Relaxed structures from a DFT study of atomic N adsorbed on Rh(111) precovered with 6.0 NH per nm²

They can include metastable forms and reference structures, such as a clean host or a free molecule. Learned potentials proposed many of the starting structures, and made any amorphous part.

A slab (H6N7Rh64), relaxed in rev-vdW-DF2 with the first 32 atoms held:
77
Lattice="10.7803 0 0 -5.3901 9.336 0 0 0 22.5" pbc="T T F"
Rh 0 1.556 6
Rh 2.695 1.556 6
Rh 5.39 1.556 6
Rh 8.085 1.556 6
Rh -1.347 3.89 6
Rh 1.347 3.89 6
Rh 4.043 3.89 6
Rh 6.738 3.89 6
Rh -2.695 6.224 6
Rh 0 6.224 6
Rh 2.695 6.224 6
Rh 5.39 6.224 6
Rh -4.043 8.558 6
Rh -1.348 8.558 6
Rh 1.348 8.558 6
Rh 4.043 8.558 6
Rh 1.347 0.778 8.2
Rh 4.043 0.778 8.2
Rh 6.738 0.778 8.2
Rh 9.433 0.778 8.2
Rh 0 3.112 8.2
Rh 2.695 3.112 8.2
Rh 5.39 3.112 8.2
Rh 8.085 3.112 8.2
Rh -1.347 5.446 8.2
Rh 1.347 5.446 8.2
Rh 4.043 5.446 8.2
Rh 6.738 5.446 8.2
Rh -2.695 7.78 8.2
Rh 0 7.78 8.2
Rh 2.695 7.78 8.2
Rh 5.39 7.78 8.2
Rh 8.087 0.004 10.339
Rh 2.696 4.663 10.331
Rh -1.354 7.006 10.334
Rh 5.397 0.015 10.383
Rh 10.772 0.004 10.361
Rh -1.34 2.331 10.36
Rh 1.363 2.336 10.394
Rh 4.044 2.331 10.357
Rh 6.757 2.331 10.424
Rh -0.003 4.677 10.376
Rh 5.384 4.663 10.367
Rh 8.081 4.668 10.382
Rh -4.041 7.011 10.384
Rh 1.347 6.998 10.39
Rh 4.045 6.985 10.384
Rh -2.69 9.333 10.378
Rh 5.392 1.57 12.577
Rh -1.328 3.887 12.562
Rh 1.312 3.94 12.604
Rh 6.71 3.929 12.607
Rh -0.039 6.24 12.581
Rh 2.696 6.266 12.596
Rh 5.413 6.26 12.604
Rh -1.316 8.534 12.574
Rh 4.028 8.514 12.614
Rh -4.097 8.599 12.583
Rh 1.336 8.571 12.575
Rh 2.721 1.507 12.738
Rh 0.021 1.586 12.738
Rh 4.02 3.893 12.703
Rh 8.07 1.574 12.77
Rh -2.705 6.245 12.768
N 2.581 4.77 13.728
N 1.347 0.7 13.92
N 4.134 2.292 13.891
N -1.339 2.471 13.898
N 6.665 5.43 13.896
N -1.272 7.063 13.882
N 2.661 9.223 13.853
H 1.348 0.65 14.945
H 4.156 2.333 14.918
H -1.323 2.524 14.924
H 6.602 5.409 14.92
H -1.185 7.104 14.904
H 2.66 9.144 14.877

A slab (H6N7Rh64), relaxed in rev-vdW-DF2 with the first 32 atoms held:
77
Lattice="10.7803 0 0 -5.3901 9.336 0 0 0 22.5" pbc="T T F"
Rh 0 1.556 6
Rh 2.695 1.556 6
Rh 5.39 1.556 6
Rh 8.085 1.556 6
Rh -1.347 3.89 6
Rh 1.347 3.89 6
Rh 4.043 3.89 6
Rh 6.738 3.89 6
Rh -2.695 6.224 6
Rh 0 6.224 6
Rh 2.695 6.224 6
Rh 5.39 6.224 6
Rh -4.043 8.558 6
Rh -1.348 8.558 6
Rh 1.348 8.558 6
Rh 4.043 8.558 6
Rh 1.347 0.778 8.2
Rh 4.043 0.778 8.2
Rh 6.738 0.778 8.2
Rh 9.433 0.778 8.2
Rh 0 3.112 8.2
Rh 2.695 3.112 8.2
Rh 5.39 3.112 8.2
Rh 8.085 3.112 8.2
Rh -1.347 5.446 8.2
Rh 1.347 5.446 8.2
Rh 4.043 5.446 8.2
Rh 6.738 5.446 8.2
Rh -2.695 7.78 8.2
Rh 0 7.78 8.2
Rh 2.695 7.78 8.2
Rh 5.39 7.78 8.2
Rh 4.048 2.33 10.342
Rh 0.008 4.668 10.347
Rh 0.004 0.001 10.367
Rh 2.691 0.006 10.364
Rh 1.342 2.322 10.378
Rh 6.737 2.327 10.366
Rh 9.427 2.329 10.389
Rh -2.687 4.676 10.384
Rh 2.687 4.664 10.388
Rh 5.38 4.66 10.354
Rh -1.344 7.003 10.37
Rh 1.349 7.009 10.357
Rh 4.038 6.999 10.394
Rh 6.733 7.003 10.377
Rh 0.007 9.331 10.411
Rh 2.711 9.318 10.377
Rh -1.395 8.534 12.533
Rh 2.742 1.576 12.568
Rh 8.028 1.579 12.585
Rh -1.334 3.873 12.612
Rh 1.317 3.873 12.577
Rh 4.008 3.886 12.608
Rh 6.775 3.913 12.559
Rh -0.022 6.199 12.61
Rh 2.743 6.182 12.623
Rh 5.35 6.164 12.626
Rh 4.093 8.533 12.556
Rh 5.38 1.575 12.743
Rh -4.044 8.606 12.745
Rh 1.361 8.565 12.712
Rh -0.024 1.561 12.756
Rh -2.691 6.21 12.795
N 1.344 6.887 13.694
N 6.793 0.814 13.907
N 3.952 2.387 13.888
N 0.009 3.194 13.894
N 6.645 5.351 13.88
N -2.613 7.862 13.909
N 5.282 9.284 13.917
H 6.836 0.82 14.933
H 3.873 2.415 14.911
H 0.025 3.282 14.917
H 6.595 5.3 14.904
H -2.551 7.902 14.933
H 5.228 9.236 14.942

A slab (H6N7Rh64), relaxed in rev-vdW-DF2 with the first 32 atoms held:
77
Lattice="10.7803 0 0 -5.3901 9.336 0 0 0 22.5" pbc="T T F"
Rh 0 1.556 6
Rh 2.695 1.556 6
Rh 5.39 1.556 6
Rh 8.085 1.556 6
Rh -1.347 3.89 6
Rh 1.347 3.89 6
Rh 4.043 3.89 6
Rh 6.738 3.89 6
Rh -2.695 6.224 6
Rh 0 6.224 6
Rh 2.695 6.224 6
Rh 5.39 6.224 6
Rh -4.043 8.558 6
Rh -1.348 8.558 6
Rh 1.348 8.558 6
Rh 4.043 8.558 6
Rh 1.347 0.778 8.2
Rh 4.043 0.778 8.2
Rh 6.738 0.778 8.2
Rh 9.433 0.778 8.2
Rh 0 3.112 8.2
Rh 2.695 3.112 8.2
Rh 5.39 3.112 8.2
Rh 8.085 3.112 8.2
Rh -1.347 5.446 8.2
Rh 1.347 5.446 8.2
Rh 4.043 5.446 8.2
Rh 6.738 5.446 8.2
Rh -2.695 7.78 8.2
Rh 0 7.78 8.2
Rh 2.695 7.78 8.2
Rh 5.39 7.78 8.2
Rh 0.002 4.669 10.337
Rh 4.037 7.014 10.346
Rh 6.724 7.001 10.347
Rh 2.698 0.009 10.379
Rh 5.385 0.001 10.359
Rh 8.074 0 10.401
Rh -1.351 2.345 10.375
Rh 1.343 2.334 10.382
Rh 4.056 2.321 10.366
Rh 6.741 2.332 10.37
Rh 2.703 4.666 10.376
Rh 5.379 4.66 10.391
Rh 8.08 4.67 10.383
Rh -1.351 7.001 10.389
Rh 1.347 7.005 10.366
Rh 5.387 9.327 10.371
Rh -0.008 1.512 12.582
Rh 2.659 1.594 12.6
Rh -1.35 3.95 12.569
Rh 4.019 3.857 12.596
Rh 6.732 3.946 12.577
Rh -2.772 6.218 12.623
Rh 0.027 6.198 12.596
Rh 5.369 6.184 12.625
Rh 2.665 6.254 12.595
Rh 1.269 8.529 12.559
Rh -4.003 8.577 12.581
Rh 5.419 1.552 12.746
Rh 8.114 1.605 12.724
Rh -1.391 8.538 12.728
Rh 4.04 8.564 12.713
Rh 1.326 3.886 12.76
N 4.018 6.896 13.738
N 9.498 0.812 13.906
N 6.753 2.5 13.891
N 2.743 3.088 13.891
N -0.098 4.714 13.881
N -2.792 7.73 13.888
N 0.021 9.261 13.891
H 9.548 0.819 14.932
H 6.753 2.523 14.918
H 2.805 3.063 14.915
H -0.16 4.76 14.905
H -2.865 7.735 14.912
H 0.098 9.234 14.916

A slab (H6N7Rh64), relaxed in rev-vdW-DF2 with the first 32 atoms held:
77
Lattice="10.7803 0 0 -5.3901 9.336 0 0 0 22.5" pbc="T T F"
Rh 0 1.556 6
Rh 2.695 1.556 6
Rh 5.39 1.556 6
Rh 8.085 1.556 6
Rh -1.347 3.89 6
Rh 1.347 3.89 6
Rh 4.043 3.89 6
Rh 6.738 3.89 6
Rh -2.695 6.224 6
Rh 0 6.224 6
Rh 2.695 6.224 6
Rh 5.39 6.224 6
Rh -4.043 8.558 6
Rh -1.348 8.558 6
Rh 1.348 8.558 6
Rh 4.043 8.558 6
Rh 1.347 0.778 8.2
Rh 4.043 0.778 8.2
Rh 6.738 0.778 8.2
Rh 9.433 0.778 8.2
Rh 0 3.112 8.2
Rh 2.695 3.112 8.2
Rh 5.39 3.112 8.2
Rh 8.085 3.112 8.2
Rh -1.347 5.446 8.2
Rh 1.347 5.446 8.2
Rh 4.043 5.446 8.2
Rh 6.738 5.446 8.2
Rh -2.695 7.78 8.2
Rh 0 7.78 8.2
Rh 2.695 7.78 8.2
Rh 5.39 7.78 8.2
Rh 2.701 -0.001 10.341
Rh 8.082 4.665 10.335
Rh 2.701 9.33 10.34
Rh 5.397 0.011 10.38
Rh -1.341 2.331 10.374
Rh 1.343 2.334 10.363
Rh 4.028 2.321 10.365
Rh 6.741 2.334 10.389
Rh 0.003 4.668 10.382
Rh 2.702 4.662 10.407
Rh 5.384 4.673 10.369
Rh -4.03 7.001 10.373
Rh -1.339 7 10.395
Rh 1.355 7.013 10.366
Rh 4.042 7.001 10.352
Rh -5.378 9.328 10.425
Rh -0.015 1.586 12.577
Rh 5.374 1.568 12.603
Rh 8.125 1.555 12.581
Rh 4.09 3.841 12.58
Rh -1.394 3.886 12.576
Rh -2.668 6.213 12.582
Rh 5.415 6.25 12.606
Rh 0.033 6.272 12.613
Rh -3.998 8.52 12.583
Rh -1.287 8.533 12.599
Rh 1.314 8.61 12.624
Rh 1.343 3.909 12.703
Rh 2.723 6.214 12.707
Rh 4.067 8.573 12.734
Rh 2.675 1.538 12.763
Rh 6.737 3.902 12.777
N 4.159 6.944 13.806
N 8 0.077 13.852
N 1.237 2.337 13.893
N 5.338 3.061 13.897
N -2.61 4.731 13.881
N 1.3 5.494 13.897
N -2.64 9.19 13.852
H 7.978 0.078 14.879
H 1.187 2.3 14.919
H 5.252 3.039 14.919
H -2.538 4.779 14.905
H 1.301 5.518 14.923
H -2.68 9.126 14.877

A slab (H6N6Rh64), relaxed in rev-vdW-DF2 with the first 32 atoms held:
76
Lattice="10.7803 0 0 -5.3901 9.336 0 0 0 22.5" pbc="T T F"
Rh 0 1.556 6
Rh 2.695 1.556 6
Rh 5.39 1.556 6
Rh 8.085 1.556 6
Rh -1.347 3.89 6
Rh 1.347 3.89 6
Rh 4.043 3.89 6
Rh 6.738 3.89 6
Rh -2.695 6.224 6
Rh 0 6.224 6
Rh 2.695 6.224 6
Rh 5.39 6.224 6
Rh -4.043 8.558 6
Rh -1.348 8.558 6
Rh 1.348 8.558 6
Rh 4.043 8.558 6
Rh 1.347 0.778 8.2
Rh 4.043 0.778 8.2
Rh 6.738 0.778 8.2
Rh 9.433 0.778 8.2
Rh 0 3.112 8.2
Rh 2.695 3.112 8.2
Rh 5.39 3.112 8.2
Rh 8.085 3.112 8.2
Rh -1.347 5.446 8.2
Rh 1.347 5.446 8.2
Rh 4.043 5.446 8.2
Rh 6.738 5.446 8.2
Rh -2.695 7.78 8.2
Rh 0 7.78 8.2
Rh 2.695 7.78 8.2
Rh 5.39 7.78 8.2
Rh 4.045 2.334 10.344
Rh -0.003 4.669 10.345
Rh 0.001 0.009 10.374
Rh 2.692 0.012 10.376
Rh 5.391 0.005 10.394
Rh 1.341 2.333 10.392
Rh 6.735 2.331 10.373
Rh 9.424 2.334 10.393
Rh -2.696 4.676 10.384
Rh 2.691 4.663 10.377
Rh 5.38 4.663 10.354
Rh -4.047 7.01 10.373
Rh -1.357 7 10.364
Rh 1.348 7.008 10.374
Rh 4.055 7.006 10.374
Rh 2.707 9.334 10.361
Rh 2.691 6.235 12.538
Rh 0.043 6.265 12.538
Rh 2.731 1.584 12.568
Rh 8.02 1.566 12.588
Rh -1.333 3.888 12.602
Rh 3.99 3.908 12.609
Rh 6.769 3.921 12.559
Rh 1.319 3.951 12.607
Rh 5.331 6.174 12.619
Rh -1.357 8.517 12.555
Rh 1.35 8.527 12.624
Rh 4.05 8.517 12.59
Rh -0.022 1.575 12.737
Rh 5.379 1.563 12.744
Rh -4.051 8.611 12.718
Rh -2.683 6.209 12.777
N 6.781 0.715 13.877
N 3.955 2.399 13.872
N 0.006 3.216 13.885
N 6.639 5.373 13.865
N -2.623 7.857 13.892
N 5.281 9.296 13.901
H 6.836 0.693 14.901
H 3.877 2.439 14.895
H -0.002 3.287 14.909
H 6.591 5.338 14.89
H -2.584 7.89 14.918
H 5.245 9.253 14.927
